Relaxed structures from a DFT study of these cases:
- tris(dimethylamino)(methyl)silane adsorbed on amorphous Si3N4 with 4.3 NH2 and 4.3 NH per nm²
- the reaction N-H* + SiMe(NMe2)3 → N-SiMe(NMe2)2* + HNMe2 (SiMe(NMe2)3 = tris(dimethylamino)(methyl)silane) on amorphous Si3N4 with 4.3 NH2 and 4.3 NH per nm²

They can include metastable forms and reference structures, such as a clean host or a free molecule. Learned potentials proposed many of the starting structures, and made any amorphous part.

A slab (H28N46Si31), relaxed in r2SCAN+rVV10 with the first 39 atoms held:
105
Lattice="10.7284 0 0 0.5929 10.8538 0 0 0 30" pbc="T T F"
H 2.188 4.547 6
H 5.754 2.33 6.18
H 10.494 4.26 6.169
H 3.997 7.335 6.398
H 6.981 8.052 6.418
H 3.483 2.948 6.589
H 6.258 10.457 6.727
H 5.228 4.858 6.786
Si 1.007 4.578 6.898
H 1.956 8.568 7.009
H 10.335 1.802 7.178
N 3.734 6.919 7.282
Si 5.192 1.868 7.478
N 3.711 2.662 7.536
N 8.811 6.255 7.483
H 2.967 10.382 7.474
N 5.474 0.144 7.553
H 8.732 0.884 7.606
H 11.187 8.916 7.608
N 0.959 6.191 7.706
Si 7.428 7.49 7.714
N 8.138 0.096 7.828
Si 4.791 5.75 7.882
Si 2.231 7.385 7.867
N 10.335 8.554 8.019
N 1.193 3.546 8.276
Si 10.277 6.88 8.401
N 3.258 10.443 8.433
Si 10.619 2.415 8.501
N 6.178 6.616 8.522
Si 6.696 0.455 8.708
N 6.376 2.136 8.84
Si 2.89 3.427 8.774
Si 9.291 9.658 8.783
Si 8.696 4.95 8.914
N 7.897 8.588 8.904
N 9.094 3.269 8.985
N 3.942 4.813 9.137
N 2.371 7.853 9.543
Si 2.262 0.796 9.616
N 0.54 1.135 9.557
Si 3.484 9.262 9.63
Si 7.499 3.028 9.839
N 9.796 5.968 9.782
N 7.276 4.741 9.896
N 3.079 2.261 9.997
N 4.979 8.627 9.998
Si 6.638 8.919 10.039
Si 6.423 6.199 10.214
N 7.104 10.531 10.345
N 9.649 10.517 10.316
Si 3.922 5.09 10.826
N 3.424 10.561 10.811
Si 10.532 0.265 10.9
Si 1.964 7.062 11.103
N 7.033 7.589 11.098
N 5.012 6.282 11.247
N 2.298 5.337 11.283
Si 10.03 5.746 11.438
N 7.794 2.456 11.457
Si 8.428 10.335 11.51
Si 3.653 2.448 11.624
N 4.639 3.788 11.6
Si 4.702 7.944 11.613
N 0.964 9.675 11.614
N 10.509 4.113 11.787
N 11.107 7.047 11.755
N 3.035 7.986 12.144
N 4.74 1.269 12.25
N 10.499 1.358 12.263
Si 9.446 2.758 12.271
Si 4.374 10.705 12.268
Si 1.427 4.235 12.366
Si 10.637 8.569 12.424
N 8.959 8.858 12.374
Si 6.457 1.771 12.544
H 5.113 4.003 12.474
N 8.738 6.032 12.523
Si 7.914 7.511 12.543
N 2.217 2.7 12.576
N 5.26 9.277 12.586
Si 2.141 9.356 12.842
N 7.389 0.384 12.897
H 8.504 5.3 13.181
Si 1.279 1.387 13.265
N 2.941 10.816 13.327
H 5.762 9.12 13.453
H 7.902 10.685 13.737
N 6.228 2.892 13.821
N 9.087 3.186 13.922
N 0.862 8.788 13.873
N 1.3 4.843 13.996
N 7.017 7.621 14.029
H 0.956 5.795 14.054
H 7.061 3.316 14.213
H 6.366 6.867 14.214
H 9.847 3.748 14.296
H 8.977 2.38 14.529
H 5.515 2.684 14.504
H 2.16 4.783 14.528
H 0.966 8.121 14.623
H 7.602 7.74 14.847
N 0.855 1.651 14.907
H 0.732 2.605 15.213
H 1.445 1.148 15.554

A slab (C5H42N48Si32), relaxed in r2SCAN+rVV10 with the first 39 atoms held:
127
Lattice="10.7284 0 0 0.5929 10.8538 0 0 0 30" pbc="T T F"
H 2.188 4.547 6
H 5.754 2.33 6.18
H 10.494 4.26 6.169
H 3.997 7.335 6.398
H 6.981 8.052 6.418
H 3.483 2.948 6.589
H 6.258 10.457 6.727
H 5.228 4.858 6.786
Si 1.007 4.578 6.898
H 1.956 8.568 7.009
H 10.335 1.802 7.178
N 3.734 6.919 7.282
Si 5.192 1.868 7.478
N 3.711 2.662 7.536
N 8.811 6.255 7.483
H 2.967 10.382 7.474
N 5.474 0.144 7.553
H 8.732 0.884 7.606
H 11.187 8.916 7.608
N 0.959 6.191 7.706
Si 7.428 7.49 7.714
N 8.138 0.096 7.828
Si 4.791 5.75 7.882
Si 2.231 7.385 7.867
N 10.335 8.554 8.019
N 1.193 3.546 8.276
Si 10.277 6.88 8.401
N 3.258 10.443 8.433
Si 10.619 2.415 8.501
N 6.178 6.616 8.522
Si 6.696 0.455 8.708
N 6.376 2.136 8.84
Si 2.89 3.427 8.774
Si 9.291 9.658 8.783
Si 8.696 4.95 8.914
N 7.897 8.588 8.904
N 9.094 3.269 8.985
N 3.942 4.813 9.137
N 2.371 7.853 9.543
Si 2.252 0.798 9.611
N 0.533 1.142 9.565
Si 3.47 9.264 9.637
Si 7.492 3.032 9.844
N 9.795 5.967 9.788
N 7.274 4.748 9.895
N 3.073 2.264 9.997
N 4.973 8.643 9.983
Si 6.624 8.931 10.005
Si 6.411 6.204 10.219
N 7.103 10.532 10.339
N 9.651 10.516 10.303
Si 3.919 5.082 10.823
N 3.389 10.565 10.81
Si 10.524 0.263 10.901
Si 1.997 7.075 11.11
N 6.937 7.644 11.147
N 4.998 6.275 11.23
N 2.307 5.345 11.288
N 7.769 2.462 11.468
Si 10.049 5.748 11.451
Si 8.435 10.289 11.487
Si 3.639 2.439 11.625
N 4.636 3.778 11.613
Si 4.783 7.953 11.619
N 0.958 9.678 11.624
N 0.408 7.046 11.744
N 10.531 4.107 11.81
N 3.08 8.016 12.147
N 4.717 1.245 12.225
N 10.451 1.351 12.274
Si 9.422 2.785 12.271
N 8.968 8.816 12.313
Si 4.315 10.707 12.276
Si 1.455 4.264 12.4
Si 10.641 8.547 12.412
Si 6.431 1.738 12.53
H 5.04 4.044 12.503
N 8.73 6.027 12.505
N 2.207 2.686 12.582
Si 7.895 7.489 12.572
N 5.224 9.298 12.679
H 6.187 9.616 12.761
N 7.262 0.27 12.853
Si 2.131 9.352 12.856
Si 1.239 1.397 13.234
H 8.539 5.276 13.164
N 2.904 10.831 13.331
H 8.164 10.84 13.77
N 6.225 2.71 13.92
N 8.998 3.26 13.879
N 0.849 8.771 13.878
N 1.473 5.009 13.951
H 1.893 5.92 14.046
N 6.986 7.519 14.017
H 6.212 8.18 14.005
H 6.72 3.562 14.141
H 4.785 6.118 14.143
H 5.337 2.645 14.391
H 8.421 2.634 14.427
H 9.836 3.475 14.411
H 0.951 8.057 14.586
N 0.752 1.831 14.834
H 1.62 4.433 14.765
H 4.405 4.539 14.837
C 4.738 5.557 15.077
H 10.648 1.353 15.154
H 9.08 5.282 15.441
H 1.48 1.676 15.522
H 9.63 6.947 15.486
Si 7.166 6.841 15.593
N 6.031 5.539 15.732
H 3.947 5.999 15.706
C 8.901 6.251 15.907
H 5.131 9.226 16.133
H 7.57 9.947 16.152
H 5.715 3.725 16.75
N 6.803 8.057 16.777
H 8.762 8.817 16.823
H 4.746 7.654 16.864
C 5.428 8.503 16.913
C 7.732 9.163 16.914
C 6.012 4.761 16.957
H 9.097 6.165 16.978
H 7.003 4.74 17.413
H 5.308 5.166 17.701
H 5.282 8.992 17.883
H 7.621 9.636 17.897

A slab (C5H42N48Si32), relaxed in r2SCAN+rVV10 with the first 39 atoms held:
127
Lattice="10.7284 0 0 0.5929 10.8538 0 0 0 30" pbc="T T F"
H 2.188 4.547 6
H 5.754 2.33 6.18
H 10.494 4.26 6.169
H 3.997 7.335 6.398
H 6.981 8.052 6.418
H 3.483 2.948 6.589
H 6.258 10.457 6.727
H 5.228 4.858 6.786
Si 1.007 4.578 6.898
H 1.956 8.568 7.009
H 10.335 1.802 7.178
N 3.734 6.919 7.282
Si 5.192 1.868 7.478
N 3.711 2.662 7.536
N 8.811 6.255 7.483
H 2.967 10.382 7.474
N 5.474 0.144 7.553
H 8.732 0.884 7.606
H 11.187 8.916 7.608
N 0.959 6.191 7.706
Si 7.428 7.49 7.714
N 8.138 0.096 7.828
Si 4.791 5.75 7.882
Si 2.231 7.385 7.867
N 10.335 8.554 8.019
N 1.193 3.546 8.276
Si 10.277 6.88 8.401
N 3.258 10.443 8.433
Si 10.619 2.415 8.501
N 6.178 6.616 8.522
Si 6.696 0.455 8.708
N 6.376 2.136 8.84
Si 2.89 3.427 8.774
Si 9.291 9.658 8.783
Si 8.696 4.95 8.914
N 7.897 8.588 8.904
N 9.094 3.269 8.985
N 3.942 4.813 9.137
N 2.371 7.853 9.543
Si 2.251 0.797 9.611
N 0.531 1.141 9.567
Si 3.47 9.263 9.638
Si 7.493 3.033 9.843
N 9.798 5.968 9.788
N 7.275 4.749 9.895
N 3.074 2.262 9.994
N 4.973 8.641 9.984
Si 6.622 8.929 10.007
Si 6.409 6.203 10.219
N 7.102 10.531 10.341
N 9.649 10.512 10.306
Si 3.917 5.083 10.822
N 3.387 10.564 10.81
Si 10.522 0.261 10.904
Si 1.999 7.073 11.114
N 6.942 7.64 11.143
N 4.997 6.276 11.229
N 2.302 5.342 11.277
Si 10.053 5.744 11.449
N 7.772 2.467 11.466
Si 8.432 10.284 11.489
Si 3.641 2.438 11.62
N 4.635 3.779 11.614
Si 4.777 7.951 11.621
N 0.956 9.674 11.624
N 10.534 4.107 11.814
N 0.412 7.039 11.764
N 3.077 8.022 12.139
N 4.719 1.242 12.215
N 10.45 1.35 12.28
Si 9.422 2.787 12.276
N 8.967 8.812 12.322
Si 4.32 10.704 12.274
Si 1.465 4.259 12.399
Si 10.641 8.548 12.42
Si 6.429 1.74 12.517
H 5.012 4.056 12.512
N 8.737 6.024 12.507
N 2.212 2.684 12.58
Si 7.893 7.482 12.569
N 5.221 9.291 12.681
H 6.185 9.597 12.799
N 7.252 0.267 12.853
Si 2.134 9.355 12.855
H 8.515 5.262 13.144
Si 1.244 1.399 13.234
N 2.908 10.833 13.331
H 7.645 0.056 13.758
N 6.222 2.716 13.907
N 8.988 3.261 13.882
N 0.852 8.784 13.882
N 1.599 4.965 13.962
N 6.976 7.48 14.01
H 6.14 8.059 14
H 6.685 3.596 14.092
H 1.266 5.91 14.084
H 5.32 2.662 14.354
H 8.36 2.667 14.409
H 9.82 3.421 14.441
H 0.961 8.11 14.626
H 1.345 4.383 14.749
N 0.761 1.846 14.835
H 4.695 6.087 14.876
H 10.692 1.324 15.178
H 9.496 5.77 15.251
H 4.601 4.407 15.39
H 7.064 9.69 15.381
H 1.511 1.734 15.507
Si 7.266 6.863 15.589
H 9.62 7.5 15.6
C 4.977 5.397 15.674
N 6.421 5.376 15.85
C 9.091 6.579 15.862
C 6.808 9.49 16.422
H 6.558 3.372 16.469
H 4.442 5.696 16.588
N 6.59 8.072 16.624
H 5.899 10.061 16.655
C 6.857 4.372 16.803
H 7.943 4.379 16.894
H 9.312 6.367 16.911
H 7.618 9.882 17.057
H 6.43 4.52 17.807
C 6.237 7.764 17.992
H 6.057 6.695 18.109
H 5.319 8.291 18.285
H 7.022 8.056 18.707

A slab (C7H49N49Si32), relaxed in r2SCAN+rVV10 with the first 39 atoms held:
137
Lattice="10.7284 0 0 0.5929 10.8538 0 0 0 30" pbc="T T F"
H 2.188 4.547 6
H 5.754 2.33 6.18
H 10.494 4.26 6.169
H 3.997 7.335 6.398
H 6.981 8.052 6.418
H 3.483 2.948 6.589
H 6.258 10.457 6.727
H 5.228 4.858 6.786
Si 1.007 4.578 6.898
H 1.956 8.568 7.009
H 10.335 1.802 7.178
N 3.734 6.919 7.282
Si 5.192 1.868 7.478
N 3.711 2.662 7.536
N 8.811 6.255 7.483
H 2.967 10.382 7.474
N 5.474 0.144 7.553
H 8.732 0.884 7.606
H 11.187 8.916 7.608
N 0.959 6.191 7.706
Si 7.428 7.49 7.714
N 8.138 0.096 7.828
Si 4.791 5.75 7.882
Si 2.231 7.385 7.867
N 10.335 8.554 8.019
N 1.193 3.546 8.276
Si 10.277 6.88 8.401
N 3.258 10.443 8.433
Si 10.619 2.415 8.501
N 6.178 6.616 8.522
Si 6.696 0.455 8.708
N 6.376 2.136 8.84
Si 2.89 3.427 8.774
Si 9.291 9.658 8.783
Si 8.696 4.95 8.914
N 7.897 8.588 8.904
N 9.094 3.269 8.985
N 3.942 4.813 9.137
N 2.371 7.853 9.543
Si 2.26 0.795 9.617
N 0.537 1.134 9.56
Si 3.486 9.26 9.628
Si 7.497 3.029 9.838
N 9.796 5.968 9.785
N 7.274 4.739 9.891
N 3.068 2.265 10.006
N 4.98 8.623 9.994
Si 6.639 8.917 10.039
Si 6.425 6.198 10.215
N 7.101 10.531 10.346
N 9.644 10.515 10.318
Si 3.917 5.095 10.823
N 3.43 10.558 10.805
Si 10.525 0.265 10.899
Si 1.962 7.064 11.099
N 7.036 7.59 11.099
N 5.013 6.281 11.248
N 2.29 5.34 11.262
Si 10.032 5.745 11.443
N 7.788 2.459 11.459
Si 8.425 10.335 11.514
Si 3.645 2.45 11.634
N 4.624 3.794 11.606
Si 4.704 7.942 11.609
N 0.965 9.68 11.614
N 10.52 4.11 11.793
N 11.109 7.05 11.76
N 3.037 7.988 12.138
N 4.741 1.272 12.247
N 10.48 1.356 12.268
Si 9.437 2.777 12.272
Si 4.382 10.705 12.26
Si 1.438 4.255 12.382
Si 10.641 8.571 12.431
N 8.96 8.861 12.384
Si 6.453 1.777 12.54
H 5.098 4.014 12.477
N 8.721 6.018 12.508
Si 7.918 7.505 12.544
N 2.218 2.701 12.609
N 5.265 9.276 12.581
Si 2.148 9.364 12.839
N 7.384 0.389 12.901
Si 1.263 1.386 13.242
H 8.6 5.329 13.242
N 2.953 10.828 13.313
H 5.783 9.119 13.439
H 7.849 10.669 13.722
N 6.208 2.889 13.821
N 9.048 3.232 13.908
N 0.873 8.799 13.876
N 1.386 4.939 13.967
H 1.394 5.95 14.031
N 7.021 7.627 14.031
H 6.976 3.434 14.186
H 6.371 6.876 14.233
H 9.899 3.557 14.365
H 8.686 2.468 14.469
H 5.458 2.727 14.474
H 2.081 4.569 14.597
H 0.987 8.14 14.637
H 4.256 5.695 14.713
H 3.832 8.105 14.734
H 7.601 7.77 14.849
N 0.754 1.729 14.856
H 10.67 1.196 15.137
H 9.759 7.275 15.28
H 1.48 1.568 15.543
C 4.114 5.713 15.805
C 3.614 8.062 15.808
H 10.311 5.719 15.881
H 2.849 8.809 16.026
H 3.769 4.724 16.112
N 3.164 6.734 16.18
C 10.05 6.731 16.19
H 5.103 5.875 16.267
H 4.535 8.356 16.337
H 10.641 9.355 16.309
H 1.203 4.22 16.589
H 9.164 6.682 16.843
N 0.432 7.385 16.852
C 10.856 8.759 17.206
Si 1.873 6.553 17.311
C 1.495 4.734 17.507
H 0.971 9.211 17.728
H 2.353 4.21 17.936
H 9.978 8.814 17.867
H 0.671 4.627 18.218
H 4.409 7.191 18.359
N 2.365 7.296 18.789
C 3.747 7.344 19.21
H 0.414 7.369 19.548
H 3.988 8.318 19.657
C 1.444 7.456 19.894
H 3.978 6.576 19.964
H 1.559 8.441 20.367
H 1.604 6.698 20.675
